Relaxed structures from a DFT study of interstitial H in a stack of monoclinic HfO2(010) between W(110) electrodes

They can include metastable forms and reference structures, such as a clean host or a free molecule. Learned potentials proposed many of the starting structures, and made any amorphous part.

A periodic cell (HHf56O112W75), relaxed in r2SCAN:
244
Lattice="10.59 0 0 -1.6816 10.0883 0 0.0803 -0.7164 30.0287" pbc="T T T"
W 5.762 4.893 0.001
W 0.78 6.177 0.044
W 6.144 7.569 0.021
W 5.56 2.258 0.087
W 8.53 5.536 0.136
W 3.336 6.878 0.091
W 3.222 4.248 0.157
W 4.114 0.474 2.165
W 6.848 1.154 2.151
W 9.558 1.826 2.152
W 1.669 2.487 2.187
W 4.378 3.169 2.236
W 7.1 3.848 2.233
W 9.823 4.5 2.208
W 1.916 5.177 2.248
W 7.363 6.538 2.218
W -0.519 7.206 2.223
W 2.193 7.887 2.23
W 4.904 8.567 2.18
W 7.637 9.223 2.176
W -0.256 9.895 2.164
W 4.673 5.865 2.266
W 8.085 0.149 4.396
W 0.201 0.824 4.428
W 2.901 1.493 4.433
W 5.625 2.157 4.424
W 8.339 2.834 4.42
W 5.882 4.856 4.446
W 6.145 7.557 4.427
W 8.852 8.218 4.429
W 0.95 8.903 4.438
W 3.678 9.569 4.417
W 0.45 3.504 4.459
W 3.159 4.177 4.481
W 8.597 5.526 4.457
W 0.707 6.208 4.467
W 3.417 6.88 4.457
W 4.126 0.495 6.65
W 6.841 1.158 6.621
W 9.578 1.803 6.644
W 4.94 8.577 6.625
W 4.383 3.181 6.687
W 7.118 3.847 6.671
W -0.732 4.537 6.709
W 1.916 5.173 6.71
W 4.671 5.883 6.655
W 7.395 6.527 6.679
W -0.532 7.189 6.71
W 2.192 7.89 6.667
W 7.612 9.208 6.655
W -0.26 9.892 6.676
W 1.67 2.507 6.755
W 8.366 2.866 8.719
W 3.369 6.925 8.724
W 3.676 9.584 8.79
W 8.053 0.171 8.914
W 0.06 0.749 8.857
W 2.972 1.518 8.928
W 5.651 2.135 8.892
W 3.249 4.228 8.864
W 5.916 4.875 8.867
W 6.098 7.526 8.852
W 0.868 8.938 8.871
W 0.648 6.236 9.004
W 8.824 8.179 8.959
W 0.469 3.461 9.094
W 8.566 5.476 9.07
H 2.307 5.826 9.894
O 2.316 3.066 10.311
O 2.598 0.139 10.615
O 0.093 1.868 10.566
O 4.586 4.721 10.576
O 5.55 7.517 10.846
O 3.604 9.529 10.813
O 7.949 0.05 10.882
O 5.901 2.355 11.012
Hf 7.302 8.496 11.439
Hf 7.812 3.456 11.524
Hf 3.978 2.923 11.605
Hf 1.948 8.658 11.559
Hf 0.102 5.716 11.935
Hf 0.987 0.742 11.959
Hf 5.432 5.919 12.041
Hf 6.352 0.554 12.104
O 1.812 6.845 12.486
O 2.651 1.778 12.683
O 7.933 1.846 12.733
O 7.144 6.863 12.705
O 9.211 4.399 12.804
O 8.504 9.501 12.887
O 3.986 4.415 13.046
O 6.594 4.405 12.997
O 1.216 4.503 13.117
O 0.563 9.369 13.088
O 3.166 9.49 13.191
O 5.149 1.927 13.3
O -0.808 6.869 13.328
O 5.84 9.4 13.277
O 4.41 6.892 13.441
O 0.073 1.798 13.458
Hf 8.942 0.726 14.139
Hf 2.689 5.778 14.06
Hf 8.094 5.762 14.084
Hf 3.572 0.724 14.193
Hf 0.091 3.505 14.549
Hf -0.761 8.54 14.542
Hf 5.338 3.558 14.617
Hf 4.502 8.562 14.653
O 8.934 2.47 15.221
O 2.728 7.499 15.225
O 8.102 7.498 15.2
O 3.65 2.469 15.284
O 10.293 -0.151 15.634
O 2.316 -0.149 15.615
O 1.514 4.902 15.614
O 6.794 4.898 15.551
O 9.452 4.915 15.609
O 4.971 -0.128 15.739
O 7.651 -0.119 15.682
O 4.14 4.926 15.683
O 6.286 2.439 16.008
O 0.988 2.469 16.042
O 0.131 7.496 16.029
O 5.441 7.496 16.074
Hf 2.711 3.534 16.744
Hf 8.01 3.509 16.698
Hf 1.865 8.553 16.748
Hf 7.188 8.554 16.715
Hf 0.133 5.762 17.14
Hf 0.966 0.735 17.159
Hf 6.281 0.727 17.185
Hf 5.42 5.778 17.179
O 2.698 1.777 17.819
O 8.005 1.794 17.817
O 1.862 6.822 17.83
O 7.177 6.81 17.804
O 3.99 4.399 18.211
O 6.638 4.373 18.236
O 9.294 4.389 18.153
O 3.16 9.422 18.224
O 8.459 9.432 18.169
O 1.345 4.387 18.275
O 0.506 9.426 18.259
O 5.815 9.42 18.279
O 0.063 1.785 18.64
O 5.356 1.795 18.644
O -0.761 6.813 18.634
O 4.519 6.828 18.656
Hf 3.624 0.748 19.316
Hf 8.913 0.732 19.312
Hf 2.776 5.789 19.335
Hf 8.079 5.759 19.298
Hf -0.755 8.539 19.743
Hf 0.064 3.515 19.755
Hf 5.353 3.53 19.753
Hf 4.535 8.571 19.77
O 3.613 2.49 20.392
O 8.906 2.479 20.382
O 2.805 7.51 20.446
O 8.103 7.49 20.387
O 6.784 4.909 20.744
O 2.353 -0.147 20.767
O 7.634 -0.136 20.767
O 10.286 -0.148 20.842
O 1.494 4.926 20.788
O 4.989 -0.125 20.881
O 4.139 4.905 20.906
O 9.434 4.905 20.875
O 0.983 2.47 21.215
O 6.257 2.46 21.219
O 0.166 7.51 21.236
O 5.471 7.48 21.209
Hf 2.698 3.537 21.921
Hf 7.975 3.525 21.889
Hf 7.185 8.541 21.874
Hf 1.888 8.588 21.924
Hf 0.999 0.711 22.308
Hf 6.241 0.768 22.369
Hf 0.139 5.781 22.36
Hf 5.407 5.793 22.381
O 2.729 1.79 22.947
O 8.007 1.768 22.956
O 7.166 6.841 23.053
O 1.862 6.882 23.086
O 5.81 9.356 23.315
O 1.33 4.383 23.442
O 6.596 4.355 23.353
O 9.265 4.361 23.4
O 8.507 9.343 23.37
O 0.533 9.449 23.435
O 3.172 9.46 23.401
O 3.938 4.443 23.457
O 0.097 1.74 23.768
O -0.722 6.825 23.844
O 5.346 1.866 23.872
O 4.481 6.857 23.851
Hf 8.905 0.625 24.365
Hf 3.583 0.81 24.528
Hf 8.096 5.74 24.462
Hf 2.744 5.804 24.54
Hf -0.01 3.425 24.937
Hf 4.559 8.659 24.91
Hf 5.279 3.593 24.998
Hf -0.65 8.598 25.009
O 7.373 0.139 25.617
O 9.078 2.17 25.623
O 3.475 2.55 25.646
O 6.683 5 25.73
O 2.38 -0.112 25.926
O 4.947 -0.029 25.939
O 1.314 4.954 25.918
O 8.596 7.182 25.898
O 3.092 7.411 25.953
O 10.131 -0.394 26.084
O 9.261 4.631 26.133
O 3.959 4.947 26.226
O 5.845 7.607 26.292
O 0.539 7.578 26.406
O 0.852 2.412 26.509
O 6.139 2.675 26.598
Hf 2.446 3.609 27.089
Hf 1.979 8.898 27.158
Hf -0.202 5.956 27.317
Hf 6.422 0.757 27.378
Hf 9.937 1.247 27.383
Hf 7.505 4.091 27.364
Hf 7.504 8.093 27.361
Hf 4.521 6.584 27.488
O 8.247 -0.266 27.904
O 8.217 2.188 27.915
O 4.015 8.738 27.881
O 8.53 6.002 28.233
O 0.631 4.34 28.335
O 6.015 5.295 28.257
O 4.521 0.863 28.425
O 2.348 2.412 28.762
W 8.176 -0.584 29.937
W 3.013 0.713 29.873
W 8.386 2.21 29.943
W 3.739 8.717 29.884
W 0.332 0.005 29.971
W 0.534 2.717 29.951
W 8.963 7.451 29.96
W 1.032 8.158 29.972

A periodic cell (HHf56O112W75), relaxed in r2SCAN:
244
Lattice="10.59 0 0 -1.6816 10.0883 0 0.0803 -0.7164 30.0287" pbc="T T T"
W 5.763 4.888 0.001
W 0.782 6.172 0.046
W 6.146 7.563 0.022
W 5.563 2.254 0.091
W 8.531 5.531 0.137
W 3.338 6.873 0.093
W 3.223 4.243 0.16
W 4.116 0.469 2.168
W 6.851 1.148 2.152
W 9.561 1.819 2.152
W 1.671 2.48 2.189
W 4.381 3.162 2.238
W 7.104 3.842 2.237
W 9.825 4.493 2.208
W 1.919 5.17 2.249
W 7.365 6.533 2.22
W -0.516 7.199 2.227
W 2.194 7.881 2.233
W 4.906 8.562 2.179
W 7.641 9.216 2.179
W -0.253 9.888 2.166
W 4.678 5.859 2.267
W 8.088 0.142 4.398
W 0.204 0.816 4.431
W 2.904 1.485 4.432
W 5.627 2.152 4.431
W 8.342 2.826 4.422
W 5.886 4.849 4.447
W 6.149 7.55 4.432
W 8.854 8.212 4.433
W 0.953 8.894 4.443
W 3.682 9.563 4.417
W 0.453 3.494 4.455
W 3.162 4.172 4.482
W 8.601 5.52 4.461
W 0.709 6.202 4.469
W 3.421 6.874 4.457
W 6.846 1.152 6.621
W 9.584 1.798 6.645
W 4.942 8.57 6.629
W 4.13 0.487 6.656
W 4.387 3.171 6.686
W 7.129 3.846 6.678
W -0.735 4.524 6.705
W 1.922 5.167 6.706
W 4.677 5.872 6.658
W 7.391 6.521 6.675
W -0.528 7.176 6.723
W 2.2 7.88 6.671
W 7.617 9.202 6.659
W -0.253 9.886 6.678
W 1.673 2.502 6.753
W 8.378 2.87 8.719
W 3.377 6.897 8.73
W 3.687 9.577 8.794
W 8.054 0.167 8.907
W 0.063 0.761 8.861
W 2.975 1.497 8.926
W 5.656 2.138 8.893
W 3.236 4.234 8.858
W 5.902 4.873 8.863
W 6.11 7.528 8.86
W 0.869 8.919 8.878
W 0.684 6.221 8.954
W 8.815 8.201 8.956
W 0.517 3.484 9.099
W 8.602 5.482 9.129
O 2.315 3.049 10.3
O 2.602 0.122 10.614
O 0.083 1.882 10.566
O 4.528 4.78 10.573
O 5.548 7.525 10.845
O 3.611 9.518 10.815
O 7.949 0.076 10.88
H 8.63 5.438 10.936
O 5.911 2.385 11.012
Hf 7.288 8.522 11.445
Hf 7.832 3.484 11.536
Hf 3.978 2.942 11.586
Hf 1.954 8.654 11.569
Hf 0.086 5.69 11.926
Hf 0.988 0.746 11.952
Hf 5.423 5.931 12.041
Hf 6.348 0.574 12.097
O 1.791 6.833 12.467
O 2.658 1.78 12.664
O 7.931 1.86 12.736
O 7.143 6.872 12.7
O 9.249 4.344 12.897
O 8.504 9.506 12.886
O 3.994 4.422 13.05
O 6.603 4.422 12.99
O 1.227 4.498 13.107
O 0.56 9.37 13.086
O 3.163 9.501 13.189
O 5.148 1.937 13.295
O -0.812 6.859 13.318
O 5.836 9.411 13.268
O 4.393 6.908 13.428
O 0.084 1.793 13.466
Hf 8.942 0.736 14.138
Hf 2.684 5.778 14.052
Hf 8.093 5.766 14.088
Hf 3.566 0.733 14.187
Hf 0.082 3.515 14.54
Hf -0.764 8.54 14.537
Hf 5.335 3.561 14.614
Hf 4.498 8.571 14.65
O 8.936 2.465 15.234
O 2.722 7.505 15.215
O 8.1 7.499 15.198
O 3.647 2.474 15.278
O 6.789 4.9 15.548
O 10.29 -0.154 15.633
O 2.313 -0.145 15.61
O 1.507 4.906 15.607
O 9.444 4.919 15.625
O 4.967 -0.124 15.736
O 7.648 -0.117 15.679
O 4.135 4.931 15.68
O 6.283 2.443 16.008
O 0.985 2.473 16.047
O 0.127 7.498 16.025
O 5.437 7.498 16.067
Hf 2.704 3.535 16.74
Hf 8.008 3.512 16.7
Hf 1.861 8.556 16.743
Hf 7.185 8.557 16.713
Hf 0.128 5.764 17.141
Hf 0.963 0.74 17.154
Hf 6.277 0.73 17.184
Hf 5.415 5.781 17.176
O 2.698 1.779 17.816
O 8 1.797 17.821
O 1.861 6.825 17.826
O 7.174 6.813 17.801
O 3.986 4.401 18.209
O 6.633 4.377 18.235
O 9.29 4.389 18.161
O 3.158 9.424 18.222
O 8.455 9.434 18.169
O 1.341 4.39 18.273
O 0.503 9.428 18.257
O 5.812 9.421 18.276
O 0.061 1.785 18.642
O 5.353 1.796 18.644
O -0.765 6.816 18.634
O 4.516 6.83 18.654
Hf 3.621 0.749 19.314
Hf 8.911 0.733 19.312
Hf 2.772 5.791 19.332
Hf 8.075 5.761 19.297
Hf -0.757 8.542 19.741
Hf 0.061 3.517 19.755
Hf 5.35 3.531 19.751
Hf 4.532 8.573 19.769
O 3.609 2.491 20.392
O 8.904 2.479 20.385
O 2.802 7.511 20.444
O 8.1 7.492 20.387
O 6.781 4.91 20.744
O 2.351 -0.145 20.766
O 7.632 -0.136 20.767
O 10.284 -0.147 20.843
O 1.491 4.926 20.787
O 4.986 -0.124 20.88
O 4.136 4.906 20.905
O 9.431 4.907 20.877
O 0.98 2.471 21.217
O 6.254 2.461 21.219
O 0.163 7.512 21.235
O 5.468 7.482 21.208
Hf 2.696 3.537 21.92
Hf 7.972 3.526 21.889
Hf 7.182 8.542 21.874
Hf 1.886 8.589 21.924
Hf 0.997 0.712 22.308
Hf 6.239 0.769 22.368
Hf 0.137 5.782 22.359
Hf 5.404 5.793 22.38
O 2.728 1.791 22.948
O 8.004 1.768 22.957
O 7.164 6.841 23.053
O 1.861 6.882 23.085
O 5.808 9.357 23.316
O 1.328 4.384 23.442
O 6.593 4.356 23.353
O 9.263 4.36 23.402
O 8.504 9.344 23.371
O 0.531 9.449 23.435
O 3.171 9.459 23.402
O 3.936 4.443 23.457
O 0.095 1.74 23.769
O -0.722 6.826 23.844
O 5.344 1.866 23.873
O 4.48 6.857 23.852
Hf 8.903 0.626 24.365
Hf 3.582 0.809 24.528
Hf 8.095 5.74 24.462
Hf 2.742 5.804 24.54
Hf -0.011 3.425 24.938
Hf 4.558 8.658 24.911
Hf 5.277 3.592 24.998
Hf -0.651 8.597 25.01
O 7.373 0.137 25.619
O 9.077 2.17 25.625
O 3.475 2.549 25.647
O 6.684 4.998 25.731
O 2.381 -0.114 25.927
O 4.946 -0.03 25.94
O 1.313 4.954 25.919
O 8.593 7.182 25.896
O 3.09 7.41 25.954
O 10.131 -0.395 26.087
O 9.261 4.631 26.135
O 3.958 4.946 26.226
O 5.844 7.605 26.294
O 0.536 7.577 26.41
O 0.852 2.41 26.509
O 6.138 2.673 26.598
Hf 2.446 3.608 27.091
Hf 1.98 8.896 27.159
Hf -0.201 5.953 27.321
Hf 6.422 0.755 27.381
Hf 9.937 1.247 27.384
Hf 7.505 4.088 27.365
Hf 7.505 8.091 27.361
Hf 4.521 6.582 27.488
O 8.247 -0.269 27.907
O 8.215 2.183 27.916
O 4.016 8.735 27.883
O 8.529 6.003 28.233
O 0.632 4.336 28.336
O 6.014 5.291 28.257
O 4.522 0.858 28.428
O 2.351 2.408 28.763
W 8.178 -0.59 29.938
W 3.014 0.708 29.875
W 8.388 2.206 29.944
W 0.536 2.713 29.95
W 3.741 8.712 29.885
W 0.334 -0.001 29.973
W 8.965 7.447 29.962
W 1.035 8.152 29.975

A periodic cell (HHf56O112W75), relaxed in r2SCAN:
244
Lattice="10.59 0 0 -1.6816 10.0883 0 0.0803 -0.7164 30.0287" pbc="T T T"
W 5.751 4.891 0.001
W 0.769 6.176 0.046
W 6.134 7.565 0.023
W 5.549 2.255 0.087
W 8.518 5.534 0.138
W 3.325 6.876 0.092
W 3.211 4.247 0.159
W 4.101 0.473 2.167
W 6.835 1.152 2.152
W 9.545 1.825 2.151
W 1.656 2.485 2.188
W 4.365 3.167 2.237
W 7.086 3.847 2.236
W 9.809 4.499 2.207
W 7.35 6.537 2.22
W -0.531 7.205 2.225
W 2.179 7.886 2.232
W 4.89 8.564 2.182
W 7.624 9.221 2.178
W -0.268 9.894 2.167
W 1.903 5.176 2.25
W 4.66 5.863 2.268
W 8.07 0.148 4.396
W 0.185 0.823 4.428
W 2.887 1.492 4.434
W 5.607 2.156 4.429
W 8.322 2.832 4.42
W 5.867 4.855 4.447
W 6.131 7.555 4.43
W 8.836 8.218 4.434
W 0.935 8.901 4.442
W 3.663 9.568 4.419
W 0.435 3.501 4.456
W 3.143 4.178 4.482
W 8.583 5.525 4.459
W 0.692 6.209 4.469
W 3.402 6.878 4.46
W 6.827 1.156 6.62
W 9.564 1.808 6.642
W 4.923 8.575 6.63
W 4.111 0.493 6.654
W 1.65 2.51 6.748
W 4.367 3.18 6.693
W 7.102 3.845 6.672
W -0.752 4.537 6.702
W 1.895 5.177 6.715
W 4.654 5.879 6.659
W 7.375 6.526 6.682
W -0.543 7.192 6.71
W 2.174 7.885 6.673
W 7.6 9.208 6.659
W -0.274 9.893 6.68
W 8.354 2.868 8.717
W 3.346 6.906 8.732
W 3.666 9.584 8.791
W 8.041 0.175 8.907
W 0.045 0.774 8.859
W 2.947 1.51 8.922
W 5.64 2.141 8.892
W 3.201 4.242 8.856
W 5.895 4.878 8.876
W 6.08 7.538 8.858
W 0.862 8.942 8.877
W 8.533 5.476 9.039
W 0.663 6.23 9.001
W 8.788 8.22 8.964
W 0.481 3.503 9.111
H -1.048 6.691 10.13
O 2.301 3.049 10.306
O 2.606 0.135 10.619
O 0.066 1.885 10.574
O 4.516 4.781 10.566
O 3.6 9.552 10.814
O 7.932 0.085 10.877
O 5.535 7.533 10.855
O 5.895 2.367 11.014
Hf 7.275 8.532 11.447
Hf 7.819 3.447 11.519
Hf 1.962 8.645 11.548
Hf 3.969 2.937 11.586
Hf 0.992 0.741 11.942
Hf 0.178 5.707 11.944
Hf 5.448 5.914 12.028
Hf 6.344 0.564 12.116
O 1.855 6.842 12.512
O 2.661 1.778 12.671
O 7.931 1.851 12.746
O 7.187 6.853 12.656
O 9.234 4.404 12.77
O 8.512 9.506 12.883
O 4.013 4.413 13.046
O 6.616 4.407 12.997
O 1.257 4.49 13.13
O 0.573 9.368 13.084
O 3.179 9.483 13.197
O 5.155 1.927 13.301
O -0.774 6.861 13.322
O 5.856 9.396 13.264
O 0.087 1.797 13.456
O 4.454 6.881 13.46
Hf 8.957 0.728 14.137
Hf 2.728 5.772 14.079
Hf 8.118 5.761 14.062
Hf 3.579 0.724 14.185
Hf -0.745 8.537 14.532
Hf 0.111 3.498 14.554
Hf 5.356 3.557 14.611
Hf 4.519 8.563 14.654
O 8.952 2.47 15.222
O 2.754 7.495 15.235
O 8.109 7.499 15.179
O 3.66 2.471 15.28
O 6.813 4.899 15.544
O 10.306 -0.154 15.633
O 2.329 -0.149 15.612
O 1.532 4.901 15.622
O 9.47 4.914 15.598
O 4.982 -0.127 15.74
O 7.663 -0.12 15.675
O 4.159 4.923 15.685
O 6.3 2.44 16.006
O 1.002 2.466 16.044
O 0.143 7.496 16.026
O 5.455 7.5 16.08
Hf 2.727 3.529 16.747
Hf 8.023 3.512 16.693
Hf 1.879 8.555 16.747
Hf 7.204 8.551 16.708
Hf 0.147 5.762 17.138
Hf 0.978 0.729 17.159
Hf 6.292 0.728 17.183
Hf 5.436 5.779 17.179
O 2.709 1.773 17.82
O 8.017 1.795 17.814
O 1.873 6.823 17.831
O 7.197 6.809 17.797
O 9.306 4.39 18.148
O 4.003 4.399 18.212
O 6.651 4.373 18.235
O 3.172 9.422 18.225
O 8.47 9.43 18.168
O 1.357 4.386 18.277
O 0.517 9.424 18.259
O 5.828 9.42 18.275
O 0.074 1.782 18.64
O 5.366 1.795 18.643
O -0.748 6.812 18.636
O 4.533 6.826 18.657
Hf 3.635 0.746 19.319
Hf 8.923 0.732 19.309
Hf 2.786 5.789 19.335
Hf 8.091 5.757 19.297
Hf -0.746 8.537 19.742
Hf 0.074 3.515 19.753
Hf 5.363 3.53 19.752
Hf 4.545 8.571 19.768
O 3.622 2.49 20.393
O 8.913 2.479 20.38
O 2.813 7.51 20.445
O 8.11 7.489 20.386
O 6.792 4.909 20.743
O 2.361 -0.147 20.767
O 7.642 -0.137 20.765
O 10.293 -0.149 20.842
O 1.502 4.926 20.789
O 4.997 -0.125 20.881
O 4.148 4.904 20.906
O 9.443 4.904 20.874
O 0.989 2.47 21.215
O 6.264 2.459 21.219
O 0.172 7.51 21.237
O 5.477 7.48 21.209
Hf 2.705 3.536 21.92
Hf 7.981 3.524 21.887
Hf 7.191 8.541 21.873
Hf 1.895 8.587 21.925
Hf 1.004 0.711 22.309
Hf 6.246 0.768 22.37
Hf 0.145 5.781 22.361
Hf 5.412 5.794 22.382
O 2.734 1.79 22.946
O 8.012 1.766 22.956
O 7.172 6.84 23.053
O 1.867 6.881 23.086
O 5.814 9.355 23.316
O 1.335 4.382 23.443
O 6.6 4.354 23.352
O 9.27 4.36 23.4
O 8.511 9.342 23.371
O 0.537 9.447 23.436
O 3.176 9.46 23.402
O 3.941 4.444 23.457
O 0.101 1.739 23.77
O -0.716 6.823 23.847
O 5.349 1.866 23.872
O 4.485 6.856 23.852
Hf 8.907 0.624 24.366
Hf 3.585 0.81 24.529
Hf 8.099 5.738 24.463
Hf 2.745 5.803 24.542
Hf -0.009 3.424 24.938
Hf 4.56 8.658 24.911
Hf 5.279 3.593 24.997
Hf -0.649 8.598 25.01
O 7.373 0.14 25.617
O 9.078 2.17 25.622
O 3.474 2.551 25.646
O 6.683 5 25.729
O 2.38 -0.111 25.925
O 4.947 -0.03 25.939
O 1.313 4.954 25.92
O 8.593 7.183 25.897
O 3.089 7.412 25.953
O 10.13 -0.394 26.087
O 9.259 4.63 26.134
O 3.957 4.947 26.227
O 5.842 7.606 26.295
O 0.535 7.581 26.415
O 0.85 2.411 26.511
O 6.136 2.675 26.599
Hf 2.444 3.609 27.091
Hf 1.978 8.902 27.163
Hf -0.206 5.956 27.319
Hf 6.418 0.757 27.38
Hf 9.933 1.248 27.384
Hf 7.501 4.091 27.366
Hf 7.502 8.092 27.362
Hf 4.516 6.585 27.49
O 8.243 -0.268 27.906
O 8.212 2.186 27.914
O 4.011 8.739 27.884
O 8.523 6.006 28.231
O 0.623 4.34 28.337
O 6.007 5.294 28.257
O 4.51 0.862 28.421
O 2.339 2.411 28.763
W 8.165 -0.588 29.938
W 3.004 0.711 29.873
W 8.374 2.209 29.943
W 3.731 8.715 29.887
W 0.322 0.002 29.973
W 0.526 2.717 29.951
W 8.953 7.45 29.963
W 1.024 8.157 29.975
